Relaxed structures from a DFT study of P on C's site in B4C (Cm)

They can include metastable forms and reference structures, such as a clean host or a free molecule. Learned potentials proposed many of the starting structures, and made any amorphous part.

A periodic cell (B96C23P, charge -1), relaxed in HSE06:
120
Lattice="-4.8622 0 8.8409 -8.7521 -5.594 -0.0004 8.7521 -5.594 0.0004" pbc="T T T"
B -4.347 -8.4 0.011
B -0.003 -5.597 0.008
B -4.356 -2.783 0.013
B 0.922 -1.464 0.446
B 0.916 -9.761 0.459
B -3.483 -6.963 0.544
B 0.865 -7.034 0.539
B 5.258 -6.944 0.538
B -3.482 -4.225 0.53
B 0.873 -4.164 0.523
B 5.274 -4.234 0.541
B -0.509 -10.292 1.34
B -6.323 -6.522 1.277
B -6.323 -4.706 1.268
B 2.377 -4.701 1.35
B -1.982 -1.901 1.338
B -0.522 -0.952 1.33
B -1.964 -9.297 1.366
B -4.917 -7.498 1.42
B -1.982 -7.497 1.368
B 3.814 -7.477 1.442
B -0.57 -6.5 1.446
B 2.366 -6.506 1.361
B -0.567 -4.687 1.436
B -4.92 -3.701 1.416
B -1.987 -3.694 1.355
B 3.82 -3.71 1.439
B 1.035 -9.757 2.169
B 1.023 -1.478 2.169
B -3.424 -6.973 2.288
B 0.918 -7.049 2.3
B 5.331 -6.959 2.289
B -3.423 -4.212 2.276
B 0.937 -4.179 2.279
B 5.333 -4.215 2.288
B -8.574 -5.681 2.622
B -6.863 -5.612 2.697
B -2.54 -8.382 2.834
B 1.806 -5.605 2.792
B -2.55 -2.789 2.802
B -4.348 -8.392 2.909
B 0.015 -5.604 2.913
B -4.355 -2.796 2.904
C 0.998 -8.431 3.074
C -3.303 -5.587 3.104
C 5.426 -5.585 3.118
C 1.059 -2.791 3.085
B -4.645 -5.588 3.585
B 4.083 -5.585 3.586
B -0.28 -2.738 3.611
B -0.329 -8.894 3.665
C -5.998 -5.593 4.061
C 2.744 -5.589 4.092
C -1.624 -2.791 4.103
C -1.661 -8.326 4.16
P -9.309 -5.149 4.179
C -5.093 -8.388 4.401
B 1.884 -8.406 4.394
B -2.441 -5.573 4.436
C -0.71 -5.581 4.408
C -5.106 -2.801 4.387
B 1.927 -2.787 4.417
B -2.459 -11.138 4.464
B -1.562 -6.988 4.942
B 2.792 -6.968 4.93
B -5.956 -6.95 4.94
B -5.97 -4.228 4.937
B 2.791 -4.223 4.947
B -1.569 -4.149 4.955
B -1.58 -1.449 5.008
B -1.836 -9.557 5.122
B -4.448 -1.905 5.749
B -4.477 -9.287 5.791
B -4.445 -7.483 5.764
B 1.36 -7.47 5.849
B -8.841 -6.51 5.8
B -0.063 -6.478 5.771
B -0.068 -4.684 5.77
B -4.452 -3.697 5.751
B -3.087 -10.283 5.95
B -7.397 -7.468 5.867
B -3.009 -6.481 5.865
B -3.014 -4.669 5.863
B -8.832 -4.614 5.939
B -7.394 -3.666 5.908
B 1.349 -3.686 5.855
B -3.003 -0.941 5.865
B -5.878 -6.956 6.693
B -1.491 -6.996 6.701
B 2.881 -6.965 6.673
B -5.874 -4.212 6.691
B -1.494 -4.162 6.704
B 2.853 -4.204 6.691
B -1.521 -1.429 6.727
B -1.561 -9.748 6.785
B -5.012 -8.377 7.21
B -9.365 -5.599 7.242
B -0.618 -5.58 7.221
B -4.992 -2.796 7.194
B -6.795 -8.381 7.334
B -11.176 -5.615 7.343
B -2.416 -5.584 7.338
B -6.773 -2.776 7.333
C -5.739 -5.585 7.523
C 3.02 -5.591 7.485
C -1.328 -2.807 7.543
C -1.361 -8.35 7.566
B -2.707 -8.355 8.012
B -7.084 -5.596 8
B 1.682 -5.593 7.982
B -2.679 -2.804 7.972
C -4.054 -8.376 8.481
C -8.414 -5.599 8.531
C 0.347 -5.587 8.507
C -4.026 -2.831 8.457
C -7.492 -8.388 8.837
C -11.86 -5.625 8.777
C -3.136 -5.594 8.83
C -7.498 -2.788 8.825
B -4.831 -0.014 8.775

A periodic cell (B96C23P, charge -2, net moment 1 μB), relaxed in HSE06:
120
Lattice="-4.8622 0 8.8409 -8.7521 -5.594 -0.0004 8.7521 -5.594 0.0004" pbc="T T T"
B -4.359 -8.393 0.001
B 0.898 -9.742 0.477
B 0.852 -7.018 0.512
B 5.256 -6.954 0.513
B -3.487 -6.947 0.534
B -3.49 -4.25 0.513
B 0.848 -4.171 0.511
B 5.258 -4.229 0.522
B 0.896 -1.437 0.487
B -1.991 -9.284 1.35
B -2 -7.493 1.344
B -6.346 -6.499 1.305
B 2.355 -6.498 1.341
B -6.34 -4.69 1.284
B 2.363 -4.702 1.336
B -1.997 -3.694 1.345
B -1.993 -1.896 1.338
B -0.54 -10.263 1.376
B -4.934 -7.491 1.414
B 3.802 -7.478 1.408
B -0.589 -6.503 1.43
B -0.587 -4.687 1.427
B -4.928 -3.693 1.4
B 3.803 -3.707 1.423
B -0.547 -0.915 1.381
B 1.008 -9.734 2.201
B 0.987 -1.434 2.218
B -3.441 -6.971 2.269
B 0.911 -7.039 2.284
B 5.314 -6.959 2.26
B -3.434 -4.207 2.261
B 0.927 -4.175 2.267
B 5.317 -4.215 2.264
B -8.622 -5.596 2.72
B -6.88 -5.582 2.724
B -2.562 -8.37 2.788
B 1.806 -5.602 2.783
B -2.562 -2.784 2.787
B -4.364 -8.396 2.891
B 0.011 -5.602 2.896
B -4.36 -2.786 2.882
C 1.002 -8.408 3.101
C -3.306 -5.583 3.091
C 5.42 -5.589 3.065
C 1.049 -2.786 3.089
B -4.643 -5.595 3.577
B 4.116 -5.604 3.64
B -0.29 -2.734 3.605
B -0.299 -8.802 3.771
C -1.685 -8.322 4.092
C -5.989 -5.588 4.071
C 2.748 -5.592 4.083
C -1.633 -2.783 4.092
C -5.098 -8.391 4.389
B 1.919 -8.395 4.403
B -2.435 -5.572 4.417
C -0.706 -5.586 4.392
B 6.226 -5.562 4.443
P -9.22 -5.189 4.436
C -5.091 -2.784 4.373
B 1.925 -2.801 4.417
B -5.96 -6.958 4.94
B -1.571 -6.999 4.918
B 2.803 -6.957 4.932
B -5.904 -4.211 4.941
B -1.556 -4.15 4.941
B 2.795 -4.235 4.942
B -1.885 -9.61 4.982
B -1.579 -1.422 4.983
B -4.449 -7.484 5.75
B -4.395 -3.667 5.749
B -4.43 -1.885 5.739
B -4.473 -9.288 5.772
B 1.377 -7.478 5.85
B -3.01 -6.484 5.845
B -0.063 -6.494 5.756
B -2.992 -4.668 5.846
B -0.061 -4.699 5.76
B -3.04 -0.906 5.848
B -3.11 -10.312 5.885
B -7.39 -7.532 5.884
B -8.819 -6.601 5.875
B -7.284 -3.671 5.927
B 1.368 -3.718 5.854
B -8.405 -4.874 6.2
B -10.157 -4.179 6.647
B -1.495 -7.01 6.678
B 2.896 -6.958 6.68
B -5.872 -6.941 6.687
B -5.76 -4.204 6.687
B -1.488 -4.173 6.692
B 2.869 -4.209 6.692
B -1.528 -1.432 6.73
B -5 -8.372 7.202
B -0.623 -5.594 7.206
B -4.943 -2.777 7.191
B -6.783 -8.388 7.334
B -11.206 -5.603 7.319
B -9.452 -5.636 7.345
B -2.424 -5.593 7.321
B -6.721 -2.773 7.336
C -1.334 -8.391 7.497
C -5.816 -5.565 7.49
C 3.024 -5.587 7.502
B -7.342 -5.46 7.524
C -1.345 -2.822 7.531
B -2.681 -8.407 7.956
B 1.678 -5.588 7.976
B -2.684 -2.787 7.992
C -4.024 -8.375 8.468
C 0.341 -5.59 8.489
C -4.024 -2.801 8.491
C -8.437 -5.621 8.561
C -7.502 -8.38 8.824
C -11.883 -5.597 8.787
B -4.96 -5.597 8.82
C -3.168 -5.59 8.808
B 3.902 -5.591 8.81
B -9.219 -2.796 8.821
C -7.484 -2.8 8.816

A periodic cell (B96C23P, charge -3), relaxed in HSE06:
120
Lattice="-4.8622 0 8.8409 -8.7521 -5.594 -0.0004 8.7521 -5.594 0.0004" pbc="T T T"
B -4.358 -8.398 0.002
B 0.903 -9.739 0.468
B 0.864 -7.006 0.506
B 5.258 -6.96 0.514
B -3.486 -6.947 0.528
B -3.489 -4.255 0.505
B 0.852 -4.159 0.516
B 5.26 -4.229 0.527
B 0.886 -1.434 0.494
B -1.994 -7.49 1.346
B -6.351 -6.5 1.307
B 2.367 -6.477 1.333
B -6.34 -4.691 1.274
B 2.365 -4.68 1.344
B -1.997 -3.698 1.344
B -1.994 -1.9 1.343
B -0.536 -10.253 1.373
B -1.988 -9.28 1.35
B -4.932 -7.492 1.413
B 3.803 -7.476 1.401
B -0.578 -6.497 1.43
B -0.582 -4.684 1.429
B -4.929 -3.696 1.392
B 3.81 -3.705 1.427
B -0.551 -0.906 1.388
B 1.017 -9.715 2.189
B 0.975 -1.421 2.231
B -3.439 -6.975 2.268
B 0.939 -7.014 2.271
B 5.309 -6.96 2.26
B -3.438 -4.212 2.255
B 0.919 -4.153 2.283
B 5.322 -4.224 2.27
B -8.627 -5.578 2.726
B -6.883 -5.572 2.718
B -2.548 -8.371 2.794
B 1.837 -5.583 2.786
B -2.57 -2.796 2.786
B -4.359 -8.401 2.89
B 0.025 -5.594 2.897
B -4.365 -2.787 2.875
C 1.039 -8.368 3.067
C -3.309 -5.587 3.091
C 5.43 -5.599 3.058
C 1.003 -2.766 3.116
B -4.646 -5.596 3.574
B -0.319 -2.61 3.723
B -0.228 -8.788 3.782
B 4.215 -5.591 3.828
C -1.665 -8.334 4.096
C -5.991 -5.588 4.068
C 2.775 -5.59 4.093
C -1.678 -2.828 4.101
C -5.109 -8.391 4.386
B 1.923 -8.388 4.39
B -2.439 -5.586 4.419
C -0.705 -5.593 4.393
B 6.281 -5.595 4.422
P -9.144 -4.984 4.414
C -5.09 -2.789 4.376
B 1.915 -2.798 4.417
B -5.964 -6.96 4.94
B -1.571 -7.012 4.915
B 2.797 -6.955 4.938
B -5.907 -4.211 4.939
B -1.569 -4.17 4.94
B 2.767 -4.241 4.945
B -1.933 -9.621 5.007
B -1.598 -1.451 4.984
B -4.454 -7.491 5.746
B -4.439 -1.901 5.745
B -3.163 -10.353 5.819
B -4.495 -9.301 5.751
B 1.372 -7.487 5.848
B -8.836 -6.619 5.832
B -3.012 -6.497 5.844
B -0.067 -6.499 5.757
B -0.07 -4.704 5.759
B -4.4 -3.679 5.753
B -3.056 -0.936 5.85
B -7.396 -7.531 5.888
B -2.997 -4.685 5.851
B -7.291 -3.686 5.932
B 1.356 -3.715 5.857
B -8.42 -4.905 6.19
B -10.126 -4.19 6.62
B -1.496 -7.019 6.678
B 2.889 -6.966 6.683
B -5.871 -6.945 6.686
B -5.765 -4.208 6.688
B -1.495 -4.186 6.693
B 2.856 -4.211 6.691
B -1.542 -1.46 6.713
B -4.997 -8.378 7.195
B -0.626 -5.601 7.206
B -4.95 -2.783 7.196
B -6.783 -8.39 7.335
B -11.223 -5.626 7.303
B -9.473 -5.647 7.328
B -2.426 -5.599 7.321
B -6.726 -2.782 7.336
C -1.325 -8.406 7.487
C -5.814 -5.568 7.489
C 3.02 -5.592 7.501
B -7.341 -5.475 7.507
C -1.346 -2.844 7.536
B -2.673 -8.42 7.939
B 1.676 -5.589 7.978
B -2.687 -2.75 7.975
C -4.014 -8.37 8.458
C -8.44 -5.625 8.543
C 0.339 -5.592 8.491
C -4.026 -2.793 8.491
B -4.853 -11.182 8.81
C -7.5 -8.378 8.826
C -11.887 -5.603 8.78
B -4.955 -5.591 8.822
C -3.164 -5.579 8.807
B -9.219 -2.8 8.818
C -7.483 -2.806 8.816

A periodic cell (B96C23P, charge +1), relaxed in DD-RSH-CAM:
120
Lattice="-4.8622 0 8.8409 -8.7521 -5.594 -0.0004 8.7521 -5.594 0.0004" pbc="T T T"
B -4.36 -8.4 0.003
B 0.001 -5.597 0.001
B -4.36 -2.793 0.003
B 0.902 -9.744 0.471
B -3.493 -6.961 0.532
B 0.869 -7.03 0.526
B 5.257 -6.951 0.528
B -3.491 -4.23 0.531
B 0.867 -4.161 0.527
B 5.259 -4.241 0.527
B 0.904 -1.448 0.47
B -1.987 -9.294 1.341
B -1.992 -7.495 1.348
B -6.336 -6.502 1.295
B 2.379 -6.498 1.35
B -6.336 -4.693 1.293
B 2.379 -4.696 1.348
B -1.992 -3.7 1.349
B -1.986 -1.901 1.338
B -0.543 -10.265 1.35
B -4.929 -7.489 1.42
B 3.811 -7.482 1.433
B -0.573 -6.502 1.436
B -0.573 -4.688 1.434
B -4.929 -3.701 1.422
B 3.812 -3.707 1.435
B -0.543 -0.926 1.351
B 0.997 -9.744 2.203
B 0.998 -1.447 2.202
B -3.429 -6.969 2.277
B 0.94 -7.02 2.275
B 5.326 -6.971 2.277
B -3.428 -4.222 2.276
B 0.94 -4.171 2.276
B 5.327 -4.22 2.275
B -8.609 -5.596 2.66
B -6.871 -5.595 2.724
B -2.555 -8.388 2.795
B 1.81 -5.595 2.797
B -2.555 -2.802 2.794
B -4.354 -8.392 2.907
B 0.016 -5.596 2.914
B -4.355 -2.801 2.906
C 1.066 -8.412 3.087
C -3.301 -5.596 3.1
C 5.417 -5.596 3.094
C 1.066 -2.779 3.087
B -0.28 -8.357 3.566
B -4.644 -5.595 3.582
B 4.065 -5.596 3.55
B -0.28 -2.833 3.566
C -1.62 -8.362 4.095
C -5.997 -5.595 4.068
C 2.744 -5.595 4.091
C -1.62 -2.828 4.094
P -9.366 -5.595 4.315
C -5.088 -8.389 4.394
B 1.933 -8.398 4.418
B -2.44 -5.597 4.425
C -0.707 -5.595 4.405
C -5.088 -2.8 4.393
B 1.933 -2.795 4.418
B 6.2 -5.598 4.458
B -5.948 -6.954 4.942
B 2.804 -6.96 4.942
B -5.945 -4.238 4.941
B 2.807 -4.232 4.941
B -1.639 -9.668 5.002
B -1.563 -7.012 4.954
B -1.566 -4.179 4.955
B -1.637 -1.522 5
B -4.45 -9.285 5.77
B -4.437 -7.49 5.759
B -0.056 -6.494 5.773
B -0.056 -4.7 5.771
B -4.437 -3.705 5.761
B -4.45 -1.91 5.767
B -3.04 -10.274 5.887
B -7.367 -7.504 5.883
B 1.368 -7.481 5.854
B -8.789 -6.558 5.889
B -3.009 -6.502 5.862
B -3.01 -4.688 5.86
B -8.789 -4.635 5.888
B -7.367 -3.686 5.884
B 1.368 -3.709 5.856
B -3.039 -0.917 5.888
B -1.51 -9.75 6.734
B -5.863 -6.966 6.698
B -1.487 -7.014 6.701
B 2.882 -6.971 6.688
B -5.863 -4.225 6.696
B -1.488 -4.177 6.702
B 2.883 -4.22 6.687
B -1.509 -1.44 6.732
B -4.992 -8.386 7.208
B -0.612 -5.595 7.222
B -4.992 -2.803 7.208
B -6.777 -8.4 7.338
B -11.165 -5.596 7.337
B -9.372 -5.594 7.26
B -2.412 -5.596 7.338
B -6.777 -2.792 7.338
C -1.35 -8.379 7.538
C -5.732 -5.596 7.522
C 3.026 -5.596 7.492
C -1.349 -2.812 7.537
B -2.695 -8.35 8.002
B -7.071 -5.596 8.015
B 1.683 -5.595 7.982
B -2.695 -2.841 8
C -4.04 -8.374 8.483
C -8.413 -5.595 8.525
C 0.346 -5.595 8.503
C -4.04 -2.816 8.482
C -7.501 -8.394 8.822
C -11.869 -5.595 8.787
C -3.135 -5.595 8.825
B 3.913 -5.597 8.786
C -7.501 -2.795 8.822

A periodic cell (B96C23P, net moment 1 μB), relaxed in DD-RSH-CAM:
120
Lattice="-4.8622 0 8.8409 -8.7521 -5.594 -0.0004 8.7521 -5.594 0.0004" pbc="T T T"
B -4.356 -8.396 0.007
B -0.002 -5.594 0.005
B -4.358 -2.784 0.008
B 0.912 -9.747 0.462
B -3.49 -6.959 0.542
B 0.866 -7.03 0.535
B 5.256 -6.942 0.533
B -3.486 -4.223 0.532
B 0.87 -4.159 0.524
B 5.264 -4.234 0.533
B 0.912 -1.451 0.458
B -0.526 -10.266 1.341
B -6.333 -6.511 1.29
B -6.328 -4.697 1.276
B 2.378 -4.696 1.346
B -1.985 -1.894 1.339
B -0.534 -0.932 1.344
B -1.976 -9.29 1.351
B -4.925 -7.49 1.424
B -1.986 -7.491 1.36
B 3.81 -7.476 1.438
B -0.571 -6.498 1.443
B 2.37 -6.499 1.356
B -0.57 -4.684 1.435
B -4.925 -3.698 1.419
B -1.988 -3.692 1.353
B 3.814 -3.706 1.437
B 1.025 -9.743 2.181
B 1.006 -1.456 2.185
B -3.425 -6.969 2.286
B 0.928 -7.035 2.291
B 5.327 -6.961 2.284
B -3.424 -4.214 2.277
B 0.938 -4.172 2.276
B 5.33 -4.215 2.281
B -8.596 -5.614 2.643
B -6.869 -5.597 2.712
B -2.544 -8.386 2.817
B 1.806 -5.598 2.794
B -2.553 -2.79 2.8
B -4.351 -8.39 2.91
B 0.015 -5.601 2.914
B -4.356 -2.797 2.907
C 1.032 -8.416 3.075
C -3.302 -5.588 3.103
C 5.417 -5.587 3.106
C 1.065 -2.78 3.083
B -0.293 -8.746 3.64
B -4.645 -5.588 3.584
B 4.067 -5.587 3.563
B -0.279 -2.793 3.576
C -1.638 -8.354 4.132
C -5.998 -5.59 4.064
C 2.74 -5.588 4.092
C -1.617 -2.798 4.099
P -9.348 -5.417 4.281
C -5.092 -8.386 4.397
B 1.908 -8.4 4.401
B -2.439 -5.584 4.429
C -0.709 -5.59 4.404
C -5.098 -2.798 4.39
B 1.928 -2.787 4.416
B 6.226 -5.57 4.467
B -1.56 -7.006 4.943
B 2.795 -6.96 4.935
B -5.953 -6.947 4.94
B -5.959 -4.231 4.939
B 2.795 -4.225 4.945
B -1.567 -4.16 4.953
B -1.609 -1.474 5.001
B -1.748 -9.616 5.066
B -4.468 -9.283 5.783
B -4.442 -7.483 5.76
B -8.813 -6.521 5.846
B -0.06 -6.483 5.77
B -0.063 -4.689 5.769
B -4.446 -3.7 5.757
B -4.451 -1.907 5.759
B -3.072 -10.279 5.928
B -7.384 -7.48 5.873
B 1.362 -7.47 5.85
B -3.008 -6.49 5.862
B -3.013 -4.676 5.86
B -8.814 -4.611 5.931
B -7.383 -3.669 5.894
B 1.355 -3.693 5.856
B -3.028 -0.925 5.882
B -5.872 -6.956 6.695
B -1.489 -7.002 6.699
B 2.88 -6.964 6.681
B -5.871 -4.216 6.694
B -1.492 -4.164 6.702
B 2.864 -4.208 6.69
B -1.514 -1.43 6.728
B -1.54 -9.745 6.766
B -5.005 -8.377 7.21
B -0.616 -5.584 7.221
B -4.995 -2.797 7.203
B -6.789 -8.385 7.338
B -11.175 -5.607 7.345
B -9.374 -5.59 7.262
B -2.415 -5.586 7.338
B -6.777 -2.779 7.337
C -5.738 -5.586 7.524
C 3.022 -5.589 7.489
C -1.339 -2.802 7.538
C -1.357 -8.359 7.553
B -2.703 -8.342 8.009
B -7.077 -5.593 8.015
B 1.681 -5.591 7.982
B -2.689 -2.819 7.987
C -4.05 -8.37 8.48
C -8.415 -5.594 8.533
C 0.344 -5.587 8.504
C -4.036 -2.819 8.47
C -7.499 -8.386 8.829
C -11.864 -5.61 8.781
C -3.136 -5.59 8.826
B 3.915 -5.598 8.781
C -7.499 -2.786 8.824

A periodic cell (B96C23P, charge -1), relaxed in DD-RSH-CAM:
120
Lattice="-4.8622 0 8.8409 -8.7521 -5.594 -0.0004 8.7521 -5.594 0.0004" pbc="T T T"
B -4.347 -8.4 0.01
B -0.003 -5.597 0.007
B -4.357 -2.783 0.012
B 0.922 -1.466 0.446
B 0.915 -9.76 0.459
B -3.484 -6.961 0.543
B 0.864 -7.036 0.539
B 5.258 -6.942 0.538
B -3.483 -4.227 0.529
B 0.872 -4.162 0.522
B 5.274 -4.235 0.541
B -0.51 -10.291 1.341
B -6.323 -6.523 1.277
B -6.324 -4.706 1.268
B 2.377 -4.701 1.349
B -1.982 -1.9 1.337
B -0.523 -0.954 1.33
B -1.964 -9.297 1.366
B -4.917 -7.497 1.42
B -1.982 -7.496 1.367
B 3.813 -7.477 1.442
B -0.571 -6.501 1.446
B 2.366 -6.506 1.361
B -0.568 -4.686 1.436
B -4.921 -3.702 1.416
B -1.986 -3.694 1.355
B 3.819 -3.711 1.438
B 1.035 -9.755 2.17
B 1.024 -1.48 2.169
B 0.918 -7.05 2.301
B -3.424 -6.972 2.288
B 5.331 -6.957 2.29
B -3.423 -4.214 2.276
B 0.937 -4.178 2.28
B 5.333 -4.216 2.289
B -8.575 -5.682 2.624
B -6.863 -5.612 2.699
B -2.54 -8.382 2.835
B 1.806 -5.605 2.794
B -2.55 -2.789 2.803
B -4.349 -8.392 2.911
B 0.014 -5.604 2.916
B -4.356 -2.797 2.906
C 0.998 -8.431 3.074
C -3.302 -5.587 3.104
C 5.427 -5.585 3.118
C 1.06 -2.791 3.085
B -4.645 -5.588 3.585
B 4.082 -5.585 3.586
B -0.279 -2.737 3.611
B -0.328 -8.894 3.666
C -5.998 -5.593 4.06
C 2.744 -5.589 4.091
C -1.624 -2.791 4.102
C -1.66 -8.326 4.159
P -9.309 -5.15 4.18
C -5.093 -8.388 4.399
B 1.884 -8.406 4.393
B -2.441 -5.573 4.435
C -0.71 -5.581 4.407
C -5.107 -2.801 4.385
B 1.928 -2.787 4.415
B -2.46 -11.138 4.463
B -1.562 -6.989 4.941
B 2.791 -6.966 4.929
B -5.956 -6.948 4.94
B -5.971 -4.23 4.936
B 2.79 -4.225 4.947
B -1.57 -4.148 4.954
B -1.58 -1.45 5.006
B -1.837 -9.555 5.12
B -4.447 -1.905 5.748
B -4.477 -9.288 5.791
B -4.444 -7.483 5.763
B 1.359 -7.469 5.849
B -8.84 -6.51 5.8
B -0.063 -6.478 5.77
B -0.068 -4.684 5.769
B -4.452 -3.697 5.751
B -7.397 -7.467 5.867
B -3.009 -6.482 5.865
B -3.015 -4.668 5.863
B -8.831 -4.613 5.94
B -7.395 -3.667 5.908
B 1.349 -3.687 5.855
B -3.004 -0.942 5.865
B -3.087 -10.282 5.95
B -5.876 -6.955 6.693
B -1.49 -6.997 6.701
B 2.882 -6.964 6.674
B -5.873 -4.214 6.692
B -1.493 -4.161 6.704
B 2.854 -4.206 6.691
B -1.52 -1.43 6.727
B -1.56 -9.747 6.785
B -5.011 -8.377 7.211
B -9.365 -5.599 7.244
B -0.617 -5.58 7.223
B -4.991 -2.796 7.195
B -6.795 -8.381 7.336
B -11.177 -5.616 7.345
B -2.416 -5.584 7.34
B -6.773 -2.776 7.336
C -5.738 -5.585 7.523
C 3.022 -5.591 7.485
C -1.326 -2.807 7.543
C -1.36 -8.35 7.566
B -2.706 -8.355 8.013
B -7.083 -5.596 8
B 1.683 -5.593 7.983
B -2.678 -2.804 7.973
C -4.055 -8.376 8.48
C -8.415 -5.599 8.531
C 0.347 -5.587 8.506
C -4.026 -2.831 8.456
C -7.492 -8.388 8.836
C -11.86 -5.626 8.775
C -3.136 -5.594 8.829
C -7.498 -2.788 8.824
B -4.831 -0.014 8.774

A periodic cell (B96C23P, charge -2, net moment 1 μB), relaxed in DD-RSH-CAM:
120
Lattice="-4.8622 0 8.8409 -8.7521 -5.594 -0.0004 8.7521 -5.594 0.0004" pbc="T T T"
B -4.359 -8.393 0
B 0.897 -9.741 0.477
B 0.851 -7.019 0.511
B 5.255 -6.953 0.513
B -3.487 -6.946 0.534
B -3.491 -4.251 0.513
B 0.847 -4.169 0.511
B 5.257 -4.23 0.522
B 0.895 -1.439 0.486
B -1.991 -9.285 1.349
B -1.999 -7.493 1.344
B -6.346 -6.5 1.304
B 2.355 -6.498 1.341
B -6.34 -4.689 1.283
B 2.363 -4.701 1.335
B -1.997 -3.694 1.345
B -1.993 -1.896 1.337
B -0.541 -10.262 1.376
B -4.935 -7.49 1.414
B 3.801 -7.477 1.408
B -0.59 -6.503 1.43
B -0.588 -4.686 1.427
B -4.929 -3.694 1.4
B 3.802 -3.707 1.423
B -0.548 -0.917 1.381
B 1.008 -9.733 2.202
B 0.988 -1.435 2.218
B -3.44 -6.97 2.27
B 0.911 -7.041 2.284
B 5.314 -6.957 2.261
B -3.433 -4.209 2.262
B 0.927 -4.174 2.267
B 5.318 -4.217 2.265
B -8.622 -5.597 2.72
B -6.879 -5.582 2.725
B -2.562 -8.37 2.79
B 1.806 -5.602 2.785
B -2.562 -2.784 2.789
B -4.365 -8.396 2.893
B 0.011 -5.602 2.898
B -4.361 -2.786 2.884
C 1.002 -8.408 3.1
C -3.305 -5.583 3.091
C 5.421 -5.588 3.066
C 1.05 -2.786 3.089
B -4.643 -5.595 3.578
B 4.117 -5.605 3.64
B -0.289 -2.734 3.605
B -0.298 -8.8 3.77
C -1.685 -8.322 4.091
C -5.989 -5.588 4.07
C 2.748 -5.591 4.082
C -1.633 -2.783 4.091
C -5.098 -8.391 4.387
B 1.918 -8.394 4.401
B -2.435 -5.572 4.416
C -0.706 -5.586 4.39
B 6.228 -5.561 4.441
P -9.222 -5.191 4.436
C -5.092 -2.783 4.372
B 1.925 -2.801 4.415
B -5.96 -6.957 4.94
B -1.571 -7 4.917
B 2.802 -6.955 4.931
B -5.905 -4.212 4.94
B 2.795 -4.237 4.941
B -1.557 -4.149 4.941
B -1.885 -9.607 4.982
B -1.58 -1.424 4.982
B -4.448 -7.483 5.749
B -4.395 -3.668 5.748
B -4.43 -1.884 5.737
B -4.472 -9.288 5.772
B 1.376 -7.477 5.849
B -3.011 -6.485 5.845
B -0.063 -6.494 5.756
B -2.993 -4.667 5.846
B -0.061 -4.699 5.759
B -3.041 -0.907 5.848
B -3.111 -10.312 5.885
B -7.39 -7.531 5.884
B -8.818 -6.602 5.875
B -7.285 -3.671 5.926
B 1.368 -3.719 5.854
B -8.405 -4.874 6.199
B -10.157 -4.177 6.648
B -1.494 -7.012 6.679
B 2.897 -6.957 6.681
B -5.871 -6.94 6.687
B -5.76 -4.206 6.688
B -1.488 -4.171 6.692
B 2.87 -4.21 6.692
B -1.528 -1.433 6.731
B -4.999 -8.372 7.203
B -0.622 -5.594 7.207
B -4.943 -2.777 7.192
B -6.783 -8.388 7.336
B -11.207 -5.603 7.322
B -9.451 -5.636 7.347
B -2.425 -5.594 7.323
B -6.722 -2.773 7.338
C -1.333 -8.391 7.497
C -5.816 -5.565 7.49
C 3.026 -5.587 7.502
B -7.341 -5.461 7.527
C -1.344 -2.822 7.532
B -2.681 -8.407 7.957
B 1.679 -5.588 7.976
B -2.684 -2.788 7.993
C -4.025 -8.375 8.468
C 0.341 -5.59 8.489
C -4.025 -2.801 8.49
C -8.437 -5.622 8.561
C -7.502 -8.38 8.823
C -11.883 -5.598 8.785
B -4.961 -5.597 8.819
C -3.168 -5.59 8.807
B 3.902 -5.591 8.809
B -9.22 -2.796 8.82
C -7.484 -2.8 8.815
